Relaxed structures: GaSb/In0.75Al0.25As0.9375Sb0.0625 on GaSb(001)

Each layer is strained to the substrate's lattice, and an alloy is one quasirandom cell.

Bulk In0.75Al0.25As0.9375Sb0.0625, strained in its (001) plane (4 Al, 15 As, 12 In and 1 Sb atoms), relaxed in r2SCAN+rVV10:
32
Lattice="8.6394 0 0 0 8.6394 0 0 0 11.778" pbc="T T T"
In 8.622 0.03 0.719
In 8.624 4.294 0.703
In 4.336 0.119 0.791
Al 4.339 4.203 0.777
As 2.246 4.284 2.116
As 6.395 4.297 2.144
As 2.143 0.019 2.266
As 6.497 0.011 2.295
In 2.163 2.209 3.731
In 6.475 2.212 3.738
In 2.179 6.418 3.711
In 6.461 6.42 3.717
As 0 2.277 5.219
As 8.629 6.367 5.242
As 4.318 2.26 5.251
As 4.33 6.376 5.275
In 8.616 0.031 6.621
Al 4.336 4.301 6.646
Al 8.622 4.292 6.624
In 4.34 0.013 6.657
As 2.146 4.3 7.894
As 6.492 4.205 7.986
As 2.15 0.02 8.093
As 6.485 0.117 8.183
In 2.176 2.219 9.542
Al 6.474 2.214 9.536
In 2.09 6.426 9.458
In 6.544 6.432 9.46
As 8.541 2.171 10.925
As 4.425 2.271 11.005
As 8.638 6.477 11.022
Sb 4.316 6.391 11.099

A superlattice of the two layers (5 Al, 23 As, 24 Ga, 19 In and 25 Sb atoms), relaxed in r2SCAN:
96
Lattice="8.6394 0 0 0 8.6394 0 0 0 36.0103" pbc="T T T"
Ga 0.006 4.333 0.814
Ga 4.315 4.321 0.814
Ga 0.006 8.62 0.787
Ga 4.315 8.632 0.814
Sb 2.16 4.324 2.339
Sb 6.48 4.326 2.328
Sb 2.155 8.629 2.329
Sb 6.486 8.626 2.318
Ga 2.156 2.155 3.844
Ga 6.484 2.155 3.835
Ga 2.161 6.478 3.86
Ga 6.48 6.478 3.854
Sb 4.322 2.156 5.366
Sb 8.638 2.157 5.371
Sb 4.322 6.48 5.381
Sb 8.638 6.479 5.379
Ga -0.001 0 6.899
Ga 4.321 0.002 6.901
Ga 4.321 4.315 6.899
Ga 8.639 4.316 6.896
Sb 2.158 0.001 8.422
Sb 6.481 0.001 8.423
Sb 2.157 4.317 8.422
Sb 6.483 4.317 8.424
Ga 2.155 2.158 9.948
Ga 6.484 2.158 9.949
Ga 2.156 6.48 9.946
Ga 6.484 6.48 9.947
Sb 0 2.152 11.483
Sb 4.32 2.161 11.461
Sb 0 6.487 11.48
Sb 4.32 6.478 11.462
Ga 4.32 0.001 12.98
Ga 8.638 0 13.029
Ga -0.001 4.32 12.994
Ga 4.32 4.318 12.985
Sb 2.184 0.002 14.528
Sb 6.454 0.003 14.532
Sb 2.163 4.319 14.51
Sb 6.475 4.318 14.513
Ga 2.184 2.168 16.049
Ga 2.184 6.473 16.041
Ga 6.454 6.473 16.045
Ga 6.454 2.168 16.057
Sb 0.003 2.138 17.525
Sb 0.001 6.504 17.509
Sb 4.315 2.236 17.615
Sb 4.317 6.408 17.597
In 0.004 4.329 19.216
Al 4.313 4.332 19.242
In 0.004 8.633 19.297
In 4.314 8.633 19.278
As 2.256 4.341 20.632
As 6.381 4.332 20.61
As 2.165 8.621 20.814
As 6.473 8.631 20.795
In 2.187 2.221 22.208
In 6.45 2.224 22.199
In 6.461 6.417 22.237
In 2.178 6.417 22.282
As 4.322 2.267 23.749
As 8.634 2.286 23.671
As 4.343 6.376 23.807
As 8.616 6.37 23.771
In 8.612 0.053 25.114
Al 8.618 4.282 25.115
In 4.345 0.024 25.165
Al 4.339 4.297 25.154
As 2.143 4.294 26.382
As 6.496 4.198 26.48
As 2.147 0.023 26.591
As 6.49 0.123 26.687
In 2.091 6.418 27.949
In 2.174 2.225 28.036
Al 6.476 2.221 28.03
In 6.543 6.424 27.954
As 8.539 2.186 29.412
As 4.429 2.287 29.489
As 8.638 6.462 29.513
Sb 4.316 6.374 29.597
In 8.619 0.034 30.953
In 4.343 0.126 31.023
In 8.619 4.29 30.995
Al 4.343 4.191 31.072
As 2.246 4.264 32.41
As 2.143 0.036 32.473
As 6.5 0.019 32.522
As 6.395 4.286 32.459
In 2.184 6.455 33.919
In 2.154 2.169 34.011
In 6.486 2.17 34.029
In 6.458 6.456 33.973
As 0.006 2.171 35.539
As 4.315 2.154 35.533
As 0.014 6.459 35.461
As 4.307 6.477 35.505
